Relaxed surfaces of Ba8Ca8SeMo7F56 (P1)

Miller indices refer to the conventional cell with roughly a = 11.1 Å, b = 12.3 Å, c = 11.3 Å, alpha = 103.9°, beta = 118.8°, gamma = 103.3°. A slab's termination, or an adsorbate's site, needn't be the most stable one. Unless it was free, the lattice is the bulk crystal's, which may come from another functional.

A (001) slab (16 Ba, 16 Ca, 112 F, 14 Mo and 2 Se atoms, net moment 44 μB), relaxed in r2SCAN+U with the first 97 atoms held:
160
Lattice="11.0555 0 0 2.7744 12.0055 0 0 0 34.5068" pbc="T T F"
Ba 3.285 5.975 12.301
F 9.659 2.577 12.38
F 13.407 11.599 12.353
F 1.588 2.116 12.481
Mo 12.324 9.839 12.508
F 8.49 7.908 12.559
F 10.514 10.791 12.6
F 2.984 8.716 12.656
F 7.918 11.017 12.737
F 11.658 5.027 12.847
F 5.506 7.374 12.91
F 11.101 8.242 12.877
F 9.065 5.345 12.988
F 4.101 1.926 13.139
Mo 7.264 6.319 13.073
F 7.113 1.522 13.258
F 6.261 4.543 13.326
Ba 5.246 10.038 13.256
Mo 5.429 0.632 14.022
Ca 9.26 9.387 14.077
F 12.39 10.15 14.548
Ba 9.356 1.058 14.625
F 3.108 4.061 14.628
Ca 2.276 1.964 14.654
F 7.145 9.049 14.73
F 3.661 0.006 14.855
F 11.292 2.76 14.881
F 1.996 6.627 14.995
F 3.813 11.938 14.993
F 7.557 6.194 15.153
F 9.384 11.399 15.177
F 8.37 3.363 15.303
F 10.327 7.855 15.343
F 4.943 6.027 15.44
F 4.14 8.994 15.406
Ca 6.308 4.105 15.525
Ba 10.293 5.105 15.472
F 5.522 1.983 15.588
Ca 2.041 8.637 16.042
Mo 3.141 5.395 16.196
F 2.418 1.527 16.915
Ba 6.036 8.066 16.884
F 1.412 4.624 16.965
F 11.16 10.012 17.025
F 10.563 0.833 17.13
F 4.416 4.033 17.101
Mo 4.053 11.812 17.073
F 8.4 9.492 17.213
F 7.976 1.145 17.276
F 5.776 10.706 17.275
F 3.27 7.072 17.437
F 2.719 10.264 17.482
F 7.018 4.188 17.667
F 11.729 7.63 17.743
Se 10.024 8.548 17.652
Ba 5.226 0.197 17.811
F 9.966 3.634 17.801
F 9.137 6.813 17.816
Mo 8.261 2.788 18.546
Ca 12.022 11.53 18.584
F 1.334 0.121 19.106
F 5.842 6.211 19.087
Ba 1.14 3.085 19.22
Ca 5.106 4.103 19.243
F 9.945 11.124 19.222
F 6.456 2.17 19.309
F 3.042 4.835 19.459
F 4.817 8.764 19.512
F 3.876 2.019 19.561
F 9.372 1.486 19.722
F 7.731 8.125 19.782
F 11.207 5.355 19.855
F 7.066 11.039 19.915
F 8.348 4.092 20.137
Ca 9.191 6.221 20.104
Ba 1.98 7.157 20.194
F 12.843 10.114 20.152
F 10.423 8.068 20.277
Ca 4.998 10.738 20.647
Mo 5.985 7.514 20.681
Ba 8.988 10.069 21.426
F 5.279 3.688 21.478
F 4.306 6.671 21.505
Mo 4.197 1.928 21.632
F 7.29 6.211 21.605
F 2.386 2.88 21.725
F 3.136 12.002 21.684
F 5.911 0.805 21.781
F 10.846 3.106 21.862
F 2.973 0.331 22.002
F 6.305 9.121 21.972
F 11.208 11.469 22.035
F 3.712 9.439 22.113
Mo 12.966 10.413 22.198
F 9.803 6.02 22.264
Ba 8.174 2.127 22.38
F 1.759 5.616 22.383
F 3.421 5.759 7.984
Se 4.923 4.518 8.147
F 6.196 6.02 8.071
F 5.301 8.91 8.313
F 3.705 11.454 8.376
F 7.167 11.176 8.533
F 3.811 3.101 8.606
F 6.386 3.466 8.602
Ba 2.779 8.115 8.994
Mo 5.371 10.701 9.364
Ca 6.719 7.574 9.634
F 8.997 8.061 9.88
F 8.416 0.597 10.054
F 11.221 2.038 10.057
Ca 13.326 12.003 10.112
F 4.587 7.143 10.323
Ba 9.135 10.955 10.274
F 12.121 9.891 10.395
F 10.036 4.661 10.497
F 3.753 10.089 10.503
F 2.626 0.255 10.679
F 5.524 1.287 10.721
F 12.365 6.978 10.669
F 6.619 9.627 10.666
F 2.086 4.095 10.77
Ca 3.54 2.314 10.899
F 7.291 5.951 11.032
Ba 7.374 3.097 11.119
F 4.83 4.105 11.085
Ca 10.221 6.713 11.372
Mo 11.344 3.435 11.544
F 12.048 8.597 22.457
Mo 11.118 4.717 23.17
Ca 1.226 1.465 23.281
F 4.161 2.248 23.673
Ba 3.953 5.156 23.718
F 9.287 4.043 23.873
Ca 7.957 5.961 23.865
F 5.923 6.883 23.949
F 8.835 8.017 23.926
F 10.137 1.156 23.966
F 7.634 10.58 24.004
F 6.565 3.979 24.1
F 1.374 3.497 24.215
F 10.537 10.12 24.241
F 13.22 10.327 24.305
F 6.879 1.058 24.367
Ba 5.093 9.217 24.448
F 11.229 6.16 24.616
F 2.451 0.094 24.723
F 3.037 7.579 24.72
Ca 11.97 8.201 24.66
Ca 4.73 0.606 25.066
Mo 8.874 9.518 25.318
Ba 8.689 0.122 25.765
F 7.785 5.328 26.01
Mo 6.579 3.7 26.124
F 4.92 4.847 26.063
F 7.07 9.052 26.137
F 10.492 8.721 26.345
F 8.948 11.287 26.391
F 5.3 2.151 26.526
F 8.127 2.448 26.618

A (001) slab (16 Ba, 16 Ca, 112 F, 14 Mo and 2 Se atoms, net moment 42 μB), relaxed in r2SCAN+U with the first 91 atoms held:
160
Lattice="11.0555 0 0 2.7744 12.0055 0 0 0 34.3972" pbc="T T F"
Ca 10.459 0.009 12.147
F 4.242 7.029 12.127
Ba 9.268 10.996 12.125
F 3.529 10.081 12.213
F 8.395 0.74 12.363
F 10.17 4.669 12.417
F 12.004 9.93 12.465
F 6.444 9.397 12.627
F 2.029 4.03 12.687
F 5.505 1.261 12.76
F 12.419 6.944 12.82
Ca 3.489 2.126 13.009
F 5.42 12.003 13.042
Ba 7.334 3.062 13.098
F 7.141 6.019 13.056
F 4.721 3.974 13.182
Mo 11.338 3.419 13.585
Ca 10.351 6.643 13.552
Ba 3.285 5.975 14.33
F 9.659 2.577 14.409
F 13.407 11.599 14.382
F 1.588 2.116 14.51
Mo 12.324 9.839 14.537
F 8.49 7.908 14.588
F 10.514 10.791 14.629
F 2.984 8.716 14.685
F 7.918 11.017 14.767
F 11.658 5.027 14.876
F 5.506 7.374 14.939
F 11.101 8.242 14.906
F 9.065 5.345 15.018
Mo 7.264 6.319 15.102
F 4.101 1.926 15.169
F 7.113 1.522 15.288
Ba 5.246 10.038 15.285
F 6.261 4.543 15.355
Mo 5.429 0.632 16.051
Ca 9.26 9.387 16.106
F 12.39 10.15 16.577
Ba 9.356 1.058 16.654
Ca 2.276 1.964 16.683
F 3.108 4.061 16.657
F 7.145 9.049 16.759
F 3.661 0.006 16.885
F 11.292 2.76 16.91
F 1.996 6.627 17.025
F 3.813 11.938 17.022
F 7.557 6.194 17.182
F 9.384 11.399 17.206
F 8.37 3.363 17.332
F 10.327 7.855 17.373
F 4.14 8.994 17.435
Ba 10.293 5.105 17.501
F 4.943 6.027 17.469
F 5.522 1.983 17.617
Ca 6.308 4.105 17.554
Ca 2.041 8.637 18.071
Mo 3.141 5.395 18.226
F 2.418 1.527 18.944
Ba 6.036 8.066 18.913
F 1.412 4.624 18.995
F 4.416 4.033 19.13
F 11.16 10.012 19.054
Mo 4.053 11.812 19.102
F 10.563 0.833 19.16
F 8.4 9.492 19.243
F 7.976 1.145 19.305
F 5.776 10.706 19.304
F 3.27 7.072 19.467
F 2.719 10.264 19.511
F 7.018 4.188 19.696
Se 10.024 8.548 19.681
Ba 5.226 0.197 19.84
F 9.966 3.634 19.83
F 9.137 6.813 19.845
F 11.729 7.63 19.772
Mo 8.261 2.788 20.575
Ca 12.022 11.53 20.613
F 1.334 0.121 21.135
F 5.842 6.211 21.117
Ba 1.14 3.085 21.25
F 6.456 2.17 21.338
Ca 5.106 4.103 21.272
F 9.945 11.124 21.251
F 3.042 4.835 21.488
F 4.817 8.764 21.541
F 3.876 2.019 21.59
F 9.372 1.486 21.752
F 7.731 8.125 21.811
F 11.207 5.355 21.885
F 7.066 11.039 21.944
F 9.277 0.953 7.648
F 6.952 3.147 7.713
F 4.835 11.586 7.66
F 8.985 6.843 8.154
F 1.495 2.178 8.488
Ca 0.189 0.263 8.589
Ba 3.843 0.921 8.647
Ca 7.677 5.126 8.604
F 9.459 3.756 8.679
Mo 8.195 2.067 8.967
F 6.656 0.761 9.34
F 5.629 5.865 9.443
F 10.863 9.079 9.685
F 3.147 5.153 9.783
F 11.283 6.396 9.975
Mo 9.549 7.597 10.013
F 9.874 1.52 10.117
Ba 11.671 3.841 10.13
Se 4.672 4.251 10.08
F 13.23 10.838 10.061
F 5.041 9.037 10.228
F 7.231 3.419 10.304
F 7.868 8.723 10.256
F 1.665 0.219 10.418
F 8.138 6.114 10.546
F 3.502 2.721 10.656
F 7.083 11.474 10.686
Ba 2.212 8.296 10.787
Ca 6.288 7.409 11.413
Mo 5.334 10.672 11.458
F 9.805 8.147 12.001
F 11.426 2.022 12.107
F 8.304 4.19 22.058
Ba 1.965 7.102 22.249
F 10.583 8.082 22.342
F 12.527 10.209 22.421
Ca 9.22 6.317 22.456
Mo 5.973 7.509 22.715
Ca 5.063 10.743 22.702
Ba 9.04 9.986 23.398
F 0.328 0.223 23.503
F 5.4 3.542 23.463
F 4.271 6.679 23.573
Mo 4.263 1.808 23.705
F 7.023 6.047 23.677
F 2.591 2.934 23.776
F 11.196 3.066 23.762
F 6.009 0.707 23.854
F 6.272 9.172 23.908
F 3.495 9.678 24.093
F 2.888 0.319 24.24
Ba 7.991 2.592 24.225
F 8.73 0.053 24.333
F 9.327 4.986 24.334
Mo 13.004 10.831 24.318
F 8.888 7.684 24.477
F 12.371 5.902 24.575
F 11.879 9.473 24.993
Ca 1.137 1.623 25.227
Mo 11.062 4.493 25.333
Ba 4.366 4.926 25.594
F 4.403 2.212 25.674
Ca 7.985 6.187 25.845
F 6.947 4.169 25.851
F 2.717 11.735 25.943
F 10.104 2.741 25.965
F 1.667 3.621 26.241
F 5.936 6.631 26.446
F 10.131 5.689 26.708

A (011) slab (16 Ba, 16 Ca, 112 F, 14 Mo and 2 Se atoms, net moment 42 μB), relaxed in r2SCAN+U with the first 68 atoms held:
160
Lattice="11.0555 0 0 -2.5789 18.506 0 0 0 29.5804" pbc="T T F"
F 1.855 0.739 12.387
F 8.073 5.429 12.407
F 0.949 9.726 12.361
F 2.698 4.625 12.554
F 10.296 0.736 12.72
Ca 6.32 7.073 12.741
F 6.876 14.539 12.74
F 6.444 9.341 12.765
F 9.461 7.85 12.901
Ba 0.333 3.221 12.97
F -1.168 14.246 13.043
F 5.882 17.131 12.983
F 2.351 12.123 13.206
Ba 2.012 18.455 13.202
Se 4.322 4.019 13.4
F 4.242 7.035 13.497
Mo 8.494 0.558 13.689
Ca -1.973 17.612 13.741
F -0.542 11.541 13.819
F 7.918 11.806 13.827
F 3.011 16.123 13.844
F 8.624 2.629 13.942
F 6.027 3.266 13.932
F 0.089 16.856 13.913
Ca 5.051 15.319 14.039
F 1.364 7.302 14.141
Mo 8.203 13.849 14.146
Mo 1.269 10.668 14.208
F 3.435 2.591 14.399
Ba 1.075 14.517 14.46
F 6.766 0.267 14.738
F 7.141 6.614 14.803
Ba 5.246 11.209 14.761
F 8.296 15.797 14.842
F 10.17 5.124 14.913
Ca -0.705 7.401 14.927
F 2.984 9.764 14.891
F 7.19 18.326 15.148
F 8.49 9.013 15.205
F 6.435 13.715 15.179
F 0.046 9.46 15.317
F 3.813 13.719 15.335
F 2.029 4.702 15.463
F 1.316 0.233 15.563
F 0.14 2.695 15.802
F 5.506 8.722 15.774
Ca 9.26 11.048 15.796
F 1.334 11.944 15.83
F -1.672 13.341 15.761
F 4.721 4.897 15.921
Ba 3.285 7.204 15.934
F 1.685 18.324 15.953
F 5.192 16.054 16.221
Ba 7.334 4.062 16.298
Mo 7.264 7.884 16.436
Mo 0.283 4.613 16.546
F 7.145 11.076 16.531
Ca 3.489 3.204 16.682
F -0.305 15.899 16.724
F 8.395 1.68 16.803
F 9.065 6.995 16.842
F 2.282 15.556 16.751
F 5.505 2.328 16.892
F 0.602 6.648 16.876
Ca 10.459 0.937 16.976
Mo -0.02 17.955 17.019
F 4.14 11.361 17.146
Mo 4.053 14.635 17.207
F 7.595 2.736 7.401
F 5.435 0.441 7.766
F 4.616 3.267 8.646
Mo 6.292 2.037 8.765
Ba 9.763 2.974 8.968
F -0.779 17.007 8.975
F 1.721 15.511 9.066
Ca 1.67 17.753 9.128
F 7.958 0.861 9.189
F 2.696 1.012 9.41
F 4.9 15.097 9.515
F 9.589 5.393 9.603
F 10.763 0.498 9.75
F 3.725 10.313 9.788
F 7.172 3.482 9.913
F 7.599 15.118 9.878
F 6.904 10.404 10.145
F 3.067 13.03 10.094
F 5.054 1.34 10.422
Ca 3.403 2.954 10.426
Ba -0.917 14.451 10.435
Ba 6.236 17.272 10.361
F 1.248 3.133 10.452
F -0.262 7.97 10.517
Mo 3.092 14.995 10.531
Mo -1.099 18.285 10.527
F 0.066 11.927 10.6
Ca 6.295 13.506 10.738
F 3.347 17.085 10.66
F 7.814 7.702 10.931
F 4.901 7.842 10.916
F 8.333 12.702 10.975
Mo 5.207 9.867 11.145
Ca 2.148 11.312 11.064
F 0.674 17.425 11.121
Mo 9.492 6.582 11.264
F 9.448 3.045 11.393
Ba 9.112 10.288 11.585
F -2.187 16.88 11.586
F 1.422 14.667 11.712
Ba 2.278 7.36 11.834
F 5.326 11.827 11.886
F 5.498 5.033 12.009
F 0.154 5.628 11.955
F 4.47 14.518 11.989
F 7.225 1.058 12.147
Ca 7.377 3.38 12.099
F 3.493 9.733 12.274
Ba 4.007 18.416 17.434
F 2.602 1.408 17.581
F 6.35 6.434 17.59
F 9.621 4.561 17.677
F -0.994 10.242 17.7
Ba 7.92 15.546 17.705
F 6.569 17.728 17.907
F 1.679 4.16 18.018
F 1.964 9.071 17.988
Ca 2.043 11.392 17.952
F 5.787 13.764 17.971
F -1.825 17.78 17.977
F 0.236 12.889 18.246
F 7.567 8.789 18.339
F 2.733 13.509 18.39
F 4.972 8.762 18.466
Ca 0.878 15.127 18.538
F 1.191 17.327 18.573
F 4.208 3.901 18.791
Ba 6.027 11.239 18.762
F 4.032 15.92 18.759
F 10.526 2.181 18.884
F 7.097 3.685 18.95
F 3.207 6.632 18.949
F 8.241 12.759 18.906
Ba -0.6 7.992 19.015
F -1.141 15.023 19.286
Se -1.127 11.98 19.52
Mo 3.247 8.617 19.584
Ca 6.383 7.233 19.659
F 5.533 1.547 19.788
F 3.401 10.674 19.766
F 0.361 10.895 19.881
Ca 2.448 4.851 19.983
Ba 9.391 3.891 20.135
F 8.464 6.55 20.057
Mo 5.521 3.396 20.184
F 0.377 5.416 20.267
F 8.902 10.697 20.313
F 5.478 5.357 20.51
F 1.509 8.207 20.556
F 4.739 8.162 20.939
F 3.782 3.442 21.236
F 6.892 3.306 21.525

A (10-1) slab (16 Ba, 16 Ca, 112 F, 14 Mo and 2 Se atoms, net moment 44 μB), relaxed in r2SCAN+U with the first 88 atoms held:
160
Lattice="11.5126 0 0 -5.6441 10.9533 0 0 0 34.6767" pbc="T T F"
Ba 7.071 7.136 12.23
Ba 1.332 7.167 12.336
F 4.66 8.405 12.344
F -1.284 8.269 12.379
F 1.235 2.555 12.682
F 7.064 2.706 12.704
Ba -1.263 3.742 12.687
Ba 4.505 3.852 12.792
F 0.93 0.044 13.508
F 6.605 0.254 13.478
F 3.513 1.143 13.564
F 9.27 1.204 13.592
F 3.413 6.143 13.708
F -2.502 5.973 13.849
Ca -0.983 10.141 13.884
Ca 4.72 10.196 13.878
F 0.435 5.307 13.954
F 6.262 5.361 13.972
Mo 1.744 1.683 14.47
Mo 7.502 1.798 14.492
F 0.422 8.528 14.505
F 5.786 8.14 14.712
F 3.109 8.898 14.744
F -2.613 8.666 14.754
F 0.012 2.664 15.129
F 5.767 2.752 15.151
F 2.764 3.354 15.165
F 8.561 3.402 15.243
Se -1.686 7.017 15.251
Mo 4.037 7.176 15.374
F -0.489 10.833 15.922
F 5.301 10.787 15.919
Ca 1.103 4.679 15.966
Ca 6.913 4.79 16.038
F 2.3 0.609 16.12
F 8.047 0.677 16.122
F -1.1 5.427 16.227
F 2.248 6.614 16.254
F 4.802 5.518 16.352
F 7.9 6.707 16.698
F -1.096 7.895 16.875
Ba 1.325 9.331 16.996
F 4.516 8.034 17.173
Ba -4.506 9.27 17.163
Ba 4.333 1.695 17.524
Ba 10.076 1.663 17.545
F 1.067 2.894 17.504
F 6.863 2.908 17.513
F 0.647 5.389 18.242
F 3.284 4.354 18.339
F 9.108 4.291 18.39
F 6.466 5.348 18.41
F -2.416 10.323 18.473
F 3.343 10.314 18.52
Ca -1.409 6.284 18.631
F 6.087 0.199 18.716
Ca 4.453 6.253 18.692
F 0.331 0.218 18.769
Mo 7.348 3.742 19.319
Mo 1.534 3.81 19.275
F 2.761 7.591 19.446
F -0.251 8.285 19.381
F -2.976 7.691 19.469
F 5.575 8.272 19.553
F 8.387 2.074 19.976
F 2.585 2.178 19.991
F -0.189 2.846 19.982
F 5.58 2.812 19.961
Mo 3.822 9.211 20.182
Mo -1.895 9.309 20.167
F -0.746 5.702 20.671
Ca 6.678 0.782 20.755
Ca 0.878 0.855 20.804
F 5.004 5.683 20.76
F 2.155 4.906 20.902
F 7.915 4.831 20.967
F 2.025 9.749 21.041
F -3.629 9.886 21.117
F -1.031 10.924 21.139
F 4.737 10.781 21.159
Ba 1.034 7.157 21.835
Ba 6.808 7.189 21.94
F -1.377 8.426 21.948
F 4.191 8.29 21.983
F 6.711 2.576 22.286
F 1.027 2.727 22.308
Ba 4.213 3.764 22.292
Ba -1.531 3.874 22.396
F 1.136 2.647 7.759
F 7.016 2.625 7.822
Ba 4.619 1.563 8.287
Ba 10.287 1.578 8.292
F 3.542 4.214 8.369
F 9.301 4.267 8.457
F 0.738 5.295 8.561
F 6.413 5.253 8.592
F 3.653 10.261 8.835
F -2.025 10.253 8.857
F 0.574 0.259 9.185
F 6.394 0.275 9.24
Mo 1.775 3.728 9.355
Mo 7.526 3.765 9.427
Ca 4.478 6.034 9.38
Ca -1.173 6.06 9.373
F 5.597 8.034 9.782
F -2.753 7.53 9.942
F -0.1 8.043 9.855
F 2.992 7.57 10.047
F 2.842 2.123 10.196
F 8.63 2.199 10.304
F 0.077 2.885 10.294
F 5.831 2.873 10.33
Mo 4.095 9.243 10.542
Mo -1.675 9.18 10.554
F 2.701 4.886 10.854
F 8.392 4.941 10.947
Ca 1.222 0.765 11.154
Ca 6.971 0.821 11.22
F 5.444 5.543 11.227
F -0.3 5.543 11.253
F -3.417 9.775 11.498
F -0.739 10.778 11.521
F 4.99 10.904 11.483
F 2.424 9.872 11.587
F 6.391 0.045 23.149
F 8.95 1.076 23.084
F 3.216 1.228 23.14
F 0.566 0.278 23.166
F 5.756 5.447 23.449
F 0.035 5.504 23.431
Ca -1.367 10.241 23.446
Ca 4.458 10.138 23.523
F -2.907 6.012 23.727
F 2.745 6.009 23.826
Mo 7.262 1.696 24.092
Mo 1.5 1.872 24.132
F 5.921 8.472 24.081
F -2.926 8.853 24.338
F -0.269 8.083 24.357
F 8.353 3.375 24.616
F 2.893 8.677 24.586
F 2.559 3.517 24.747
F 5.748 2.897 24.85
F -0.08 2.991 24.83
Ca 6.843 4.88 25.194
Se 3.859 7.03 25.223
Mo -1.99 7.208 25.222
Ca 0.959 5.02 25.327
F -0.798 10.73 25.438
F 4.953 10.667 25.556
F 7.679 0.625 25.765
F 1.906 0.837 25.838
F 4.737 5.551 26.018
F -1.082 5.598 26.055
F 7.709 6.731 26.16
Ba -4.602 9.468 26.248
Ba 0.935 9.341 26.39
F 1.64 6.802 26.461
F 4.499 8.021 26.635
F -1.515 8.352 26.83

A (01-1) slab (16 Ba, 16 Ca, 112 F, 14 Mo and 2 Se atoms, net moment 44 μB), relaxed in r2SCAN+U with the first 92 atoms held:
160
Lattice="11.0555 0 0 -2.9277 12.0765 0 0 0 34.3229" pbc="T T F"
F -1.46 7.408 12.079
F 0.558 3.34 12.315
F -0.653 10.206 12.335
F 5.956 4.018 12.367
F 4.843 10.729 12.387
F 6.717 6.829 12.468
F 2.668 1.073 12.718
F 3.363 4.12 12.7
Ba 8.639 5.052 12.725
Ca 4.649 6.078 12.72
F 8.461 2.04 12.803
F 3.759 8.152 12.76
Ca 0.606 1.392 13.425
Mo 1.562 4.694 13.491
Ba 4.591 2.087 14.145
F -0.196 5.509 14.182
F 0.742 8.581 14.195
F 9.769 0.153 14.403
F 2.788 6.123 14.355
F -2.174 9.342 14.441
Mo -0.369 10.322 14.408
F 6.302 9.053 14.492
F 1.336 11.44 14.56
F 6.766 0.643 14.76
Mo 8.494 1.729 14.839
F 10.296 2.714 14.821
F 1.855 3.041 14.759
F 5.399 6.102 14.815
F -1.612 11.904 14.89
F 7.349 3.444 14.983
F 8.337 6.579 15.029
Ba 3.565 10.008 15.075
Mo 6.622 7.427 15.781
Ca 7.532 10.658 15.858
F 4.624 3.985 16.139
Ba -0.456 6.992 16.421
F -0.282 9.975 16.436
Ca 3.558 5.946 16.467
F 1.443 5.231 16.639
F 4.811 7.981 16.56
F 5.467 10.974 16.553
F 2.216 8.026 16.821
F 8.624 1.89 16.919
F 3.435 1.434 16.971
F 9.493 4.684 17.04
F 7.704 8.697 17.009
Ca 7.394 3.97 17.187
F 2.578 11.015 17.206
F 0.14 0.08 17.35
Ba 0.333 2.959 17.307
F 6.688 6.09 17.352
F 6.027 2.025 17.541
Ca 0.562 11.394 18.023
Se 4.322 2.695 18.175
F 2.698 3.645 18.601
F 3.682 6.433 18.708
Ba 4.406 11.94 18.789
F 5.457 4.128 18.87
Mo 2.501 8.117 18.887
F 9.166 6.925 18.994
F 0.733 7.077 18.96
F -1.34 10.253 18.998
F 4.185 9.276 19.059
F 2.029 0.808 19.25
F 1.173 9.631 19.286
F 6.731 10.631 19.281
F 8.073 3.947 19.36
Mo -2.645 11.805 19.377
F 4.721 0.397 19.532
F 10.17 1.431 19.556
F 0.074 4.393 19.559
Ba 6.428 7.94 19.603
Mo 9.407 5.271 20.262
Ca -0.651 8.512 20.307
F 2.594 7.819 20.934
F 7.141 1.832 20.995
Ca 6.32 3.944 21.038
Ba 2.298 4.968 21.04
F 4.242 3.196 21.15
F 7.635 5.899 21.075
F 8.365 8.861 21.057
F 5.049 5.994 21.406
F 3.333 11.204 21.386
F -2.325 11.883 21.438
F 1.364 2.617 21.539
F -0.51 6.517 21.458
Ba 3.285 0.84 21.796
Ca 10.351 1.866 21.791
F 9.461 3.94 21.831
F 5.443 8.938 21.789
F 6.138 11.984 21.771
F 0.18 9.904 21.874
F 9.047 5.471 7.867
F 10.466 1.939 8.227
F 0.596 6.2 8.382
Se -1.148 7.063 8.648
Ca 8.999 3.498 9.005
F 8.307 7.623 9.337
F -1.64 11.392 9.365
F 6.972 2.228 9.507
F 4.09 2.659 9.641
F -0.328 8.402 9.695
Mo -0.146 0.683 9.851
Ba 1.788 4.416 9.938
F 6.336 11.543 9.908
F 1.532 1.88 10.049
F 3.323 11.188 10.021
F 7.468 4.608 10.329
F -0.761 4.654 10.307
Mo 5.685 3.602 10.402
F 2.341 8.172 10.359
F 4.395 5.209 10.548
F 9.454 1.982 10.569
F 5.414 8.698 10.554
Ba 0.607 12.067 10.599
Ca 7.66 0.587 11.122
Mo 3.663 9.484 11.194
F 5.576 1.341 11.762
Ba 7.62 9.159 11.821
F -2.841 11.985 11.783
Ca 0.598 8.196 11.884
F 1.454 6.071 11.96
F 1.895 10.157 12.056
Ca 3.356 9.25 22.492
Mo 7.263 0.483 22.554
F 6.241 4.349 23.235
Ba 7.38 9.919 23.16
F 5.558 1.318 23.352
F 0.838 4.679 23.425
F 8.52 1.803 23.484
F 3.386 5.445 23.455
Mo 5.297 6.19 23.51
F 1.595 8.2 23.634
F 7.113 7.168 23.709
F 1.883 10.796 23.754
F -1.091 11.33 23.841
F -1.546 8.548 23.936
Mo 0.162 9.67 23.912
F 4.595 10.956 23.89
F 0.027 1.976 23.979
F 4.251 7.899 24.042
F 2.913 2.228 24.229
Ba 9.419 5.732 24.175
Mo 1.284 3.346 24.943
Ca 2.423 6.75 25.282
Ba 5.382 3.017 25.419
F 7.893 3.704 25.485
F 5.228 5.744 25.489
F 0.259 6.673 25.46
Ca 9.293 1.907 25.595
F -0.532 3.875 25.747
F 7.756 12.06 25.765
Ca 1.925 0.175 25.872
F 2.589 4.574 25.94
F 0.152 10.194 25.93
Ba 2.92 10.972 26.138
F 7.289 1.037 26.179
F 4.096 0.736 26.359
F 2.844 8.544 26.465
F 1.381 2.125 26.6
